Relaxed structures: Mo on CdSe(10-10)

The contact is strained to fit the semiconductor's face, in one or more orientations, and the learned potential PET-MAD chose the terminations. DFT then relaxed each cell, with the semiconductor's middle held.

A periodic cell with two interfaces (Cd36Mo78Se42), relaxed in r2SCAN:
156
Lattice="4.3461 7.0889 0 -8.6922 7.0889 0 0.3008 -4.5428 36.7763" pbc="T T T"
Se 0 0.879 0.627
Cd -4.346 3.544 0.627
Cd 0 3.544 0.627
Se -4.346 7.968 0.627
Se 0 7.968 0.627
Cd -4.346 10.633 0.627
Cd 0 0 3.136
Se -4.346 4.424 3.136
Se 0 4.424 3.136
Cd -4.346 7.088 3.136
Cd 0 7.089 3.136
Se -4.346 11.513 3.136
Cd -2.173 3.544 4.391
Cd 2.173 3.544 4.391
Se -6.519 7.968 4.391
Se -2.173 7.968 4.391
Se 2.173 7.968 4.391
Cd -2.173 10.633 4.391
Cd -6.552 6.941 6.798
Cd 2.271 7.03 6.871
Cd -2.158 7.067 6.896
Se -2.127 4.429 6.957
Se 2.175 4.399 6.966
Se -2.321 11.397 6.956
Se 0.078 8.064 7.926
Se 0.083 0.986 7.959
Cd -4.383 3.629 8.066
Se -4.413 7.784 8.061
Cd 0.019 3.668 8.403
Cd -4.469 10.474 8.357
Cd 0.384 0.537 10.492
Cd -5.025 6.937 10.495
Cd 0.508 8.008 10.475
Se -5.923 9.769 10.848
Se -3.552 11.998 10.771
Se -1.43 2.812 10.896
Se -4.58 4.018 10.928
Se 0.638 5.26 10.914
Se -2.434 8.394 10.923
Mo -6.154 5.448 12.716
Mo -4.137 10.384 12.671
Mo -3.103 2.263 12.844
Mo -0.849 4.378 12.829
Mo -6.44 8.205 12.835
Mo -0.178 -1.041 12.896
Mo -0.422 1.643 12.949
Mo 1.848 3.894 12.881
Mo 1.572 6.628 12.915
Mo -1.13 7.108 12.85
Mo -1.454 9.797 12.858
Mo -3.464 5.011 12.973
Mo -3.72 7.605 12.992
Mo 1.065 -0.002 15.036
Mo 0.72 2.783 15.037
Mo -7.287 4.382 15.011
Mo 3.093 4.904 15.009
Mo 0.033 8.234 15.038
Mo -5.312 9.284 15.031
Mo -1.617 0.621 15.074
Mo -1.97 3.324 15.095
Mo -4.609 3.893 15.078
Mo 0.416 5.529 15.069
Mo -2.238 6.059 15.096
Mo -4.987 6.563 15.095
Mo -2.637 8.768 15.079
Mo -0.098 -1.051 17.26
Mo -0.444 1.671 17.274
Mo -3.114 2.224 17.28
Mo -5.804 2.762 17.267
Mo 1.896 3.854 17.27
Mo -0.765 4.393 17.284
Mo -3.462 4.955 17.301
Mo -6.146 5.489 17.259
Mo 1.574 6.571 17.266
Mo -1.113 7.13 17.278
Mo -3.801 7.669 17.272
Mo -6.465 8.227 17.273
Mo -4.138 10.394 17.262
Mo 1.047 0.03 19.496
Mo -1.598 0.586 19.491
Mo 0.739 2.765 19.499
Mo -1.945 3.318 19.499
Mo -4.639 3.851 19.479
Mo -7.304 4.397 19.5
Mo 3.067 4.931 19.495
Mo 0.403 5.496 19.506
Mo -2.279 6.029 19.495
Mo -4.972 6.593 19.499
Mo 0.068 8.217 19.48
Mo -2.633 8.764 19.489
Mo -5.298 9.306 19.497
Mo -0.134 -1.027 21.715
Mo -0.463 1.7 21.738
Mo -3.132 2.217 21.652
Mo -5.765 2.762 21.717
Mo 1.907 3.871 21.749
Mo -0.731 4.411 21.701
Mo -3.435 4.95 21.716
Mo -6.154 5.432 21.671
Mo 1.576 6.604 21.693
Mo -1.158 7.11 21.705
Mo -3.794 7.636 21.686
Mo -4.117 10.363 21.739
Mo 2.2 1.165 21.757
Mo 1.084 -0.012 23.829
Mo -4.261 1.082 23.826
Mo -4.988 6.504 23.805
Mo -2.006 3.399 23.861
Mo -7.353 4.424 23.851
Mo 3.052 4.891 23.861
Mo 0.352 5.594 23.865
Mo -2.313 6.011 23.93
Mo -5.235 9.237 23.89
Mo -1.582 0.676 23.965
Mo -4.665 3.827 23.969
Mo -2.578 8.804 23.972
Mo 0.738 2.786 24.164
Se -3.176 2.28 25.795
Se -3.876 7.488 25.8
Se 0.076 1.041 25.92
Se -0.758 4.379 25.862
Se -6.372 3.336 25.983
Se 2.607 3.332 25.965
Cd -2.284 -0.937 26.249
Cd -6.552 6.112 26.266
Cd -0.999 7.23 26.267
Cd -1.878 2.488 28.375
Cd 2.428 2.429 28.531
Se -1.949 -0.193 28.725
Cd -6.212 2.676 28.746
Se -6.225 6.865 28.747
Se -1.752 7.106 28.78
Se 0.25 3.312 29.797
Se -3.944 3.45 29.837
Cd 0.249 -1.048 29.916
Se 4.556 3.391 29.855
Cd -3.961 6.093 29.869
Cd 0.291 5.944 29.968
Se -4.045 -0.119 32.385
Se 0.301 -0.119 32.385
Cd -4.045 2.546 32.385
Cd 0.301 2.546 32.385
Se -4.045 6.97 32.385
Cd -4.045 9.635 32.385
Cd -1.872 -0.999 33.64
Se -6.218 3.425 33.64
Se -1.872 3.426 33.64
Se 2.474 3.426 33.64
Cd -6.218 6.09 33.64
Cd -1.872 6.09 33.64
Se -1.872 -0.119 36.149
Se 2.474 -0.119 36.149
Cd -6.218 2.546 36.149
Cd -1.872 2.546 36.149
Cd 2.474 2.546 36.149
Se -1.872 6.97 36.149
